Relaxed surfaces of FeCrP2 (Pmn21)

Miller indices refer to the conventional cell with roughly a = 3.1 Å, b = 5.2 Å, c = 5.9 Å. A slab's termination, or an adsorbate's site, needn't be the most stable one. Unless it was free, the lattice is the bulk crystal's, which may come from another functional.

A (011) slab (4 Cr, 4 Fe and 8 P atoms, net moment 12.2 μB), relaxed in RPBE with the first 8 atoms held:
16
Lattice="3.1025 0 0 0 7.9491 0 0 0 21.2206" pbc="T T F"
P 0 5.314 5.876
P 0 0.819 6.409
Cr 0 3.093 6.639
Cr 1.551 6.965 6.564
Fe 1.551 1.281 8.169
Fe 0 5.27 8.185
P 1.551 3.566 8.39
P 1.551 6.916 8.884
P 0 0.89 9.837
P 0 4.314 10.404
Cr 1.551 2.555 10.55
Cr 0 6.59 10.642
Fe 1.551 4.801 12.011
Fe 0 0.943 12.129
P 1.551 7.063 12.408
P 1.551 2.57 12.852

A (011) slab with H added as an adsorbate (8 Cr, 8 Fe, 1 H and 16 P atoms, net moment 23.4 μB), relaxed in RPBE with the first 16 atoms held:
33
Lattice="6.205 0 0 0 7.9491 0 0 0 21.2206" pbc="T T F"
P 1.551 2.548 5.876
P 4.654 2.548 5.876
P 1.551 7.044 6.339
P 4.654 7.044 6.339
Fe 0 0.92 6.603
Fe 3.103 0.92 6.603
Fe 1.551 4.781 6.72
Fe 4.654 4.781 6.72
Cr 0 6.569 8.122
Cr 3.103 6.569 8.122
Cr 1.551 2.545 8.178
Cr 4.654 2.545 8.178
P 0 4.288 8.321
P 3.103 4.288 8.321
P 0 0.877 8.884
P 3.103 0.877 8.884
P 1.551 6.905 9.863
P 4.654 6.895 9.864
P 1.551 3.552 10.305
P 4.654 3.562 10.353
Fe 0.017 5.26 10.524
Fe 3.086 5.26 10.524
Fe 1.551 1.248 10.568
Fe 4.654 1.279 10.624
Cr 0.089 3.082 12.11
Cr 3.014 3.082 12.11
Cr 1.551 6.942 12.18
Cr 4.654 6.97 12.166
P 0.023 0.805 12.325
P 3.08 0.805 12.325
P 3.126 5.315 12.827
P 6.181 5.315 12.827
H 1.551 3.061 13.107

A (011) slab with H added as an adsorbate (8 Cr, 8 Fe, 1 H and 16 P atoms, net moment 23.6 μB), relaxed in RPBE with the first 16 atoms held:
33
Lattice="6.205 0 0 0 7.9491 0 0 0 21.2206" pbc="T T F"
P 0 5.314 5.876
P 3.103 5.314 5.876
P 0 0.819 6.409
P 3.103 0.819 6.409
Cr 0 3.093 6.639
Cr 3.103 3.093 6.639
Cr 1.551 6.965 6.564
Cr 4.654 6.965 6.564
Fe 1.551 1.281 8.169
Fe 4.654 1.281 8.169
Fe 0 5.27 8.185
Fe 3.103 5.27 8.185
P 1.551 3.566 8.39
P 4.654 3.566 8.39
P 1.551 6.916 8.884
P 4.654 6.916 8.884
P 0 0.892 9.834
P 3.103 0.889 9.835
P 0 4.315 10.342
Cr 1.538 2.556 10.546
Cr 4.667 2.556 10.546
P 3.103 4.31 10.48
Cr 0 6.606 10.619
Cr 3.103 6.578 10.663
Fe 1.445 4.813 12.044
Fe 4.76 4.813 12.044
Fe 3.103 0.943 12.116
Fe 0 0.954 12.136
P 1.542 7.082 12.396
P 4.663 7.082 12.396
P 1.574 2.564 12.84
P 4.631 2.564 12.84
H 0 4.665 12.954

A (011) slab (8 Cr, 8 Fe and 16 P atoms, net moment 24.4 μB), relaxed in RPBE with the first 16 atoms held:
32
Lattice="6.205 0 0 0 7.9491 0 0 0 21.2206" pbc="T T F"
P 1.551 2.548 5.876
P 4.654 2.548 5.876
P 1.551 7.044 6.339
P 4.654 7.044 6.339
Fe 0 0.92 6.603
Fe 3.103 0.92 6.603
Fe 1.551 4.781 6.72
Fe 4.654 4.781 6.72
Cr 0 6.569 8.122
Cr 3.103 6.569 8.122
Cr 1.551 2.545 8.178
Cr 4.654 2.545 8.178
P 0 4.288 8.321
P 3.103 4.288 8.321
P 0 0.877 8.884
P 3.103 0.877 8.884
P 1.551 6.905 9.864
P 4.654 6.903 9.863
P 1.551 3.554 10.333
P 4.654 3.555 10.333
Fe 0.002 5.263 10.523
Fe 3.101 5.263 10.523
Fe 1.551 1.25 10.596
Fe 4.654 1.25 10.596
Cr 0 3.075 12.08
Cr 3.102 3.075 12.08
Cr 1.551 6.944 12.179
Cr 4.654 6.945 12.178
P 0 0.802 12.338
P 3.102 0.802 12.338
P 3.104 5.291 12.841
P 6.204 5.291 12.841
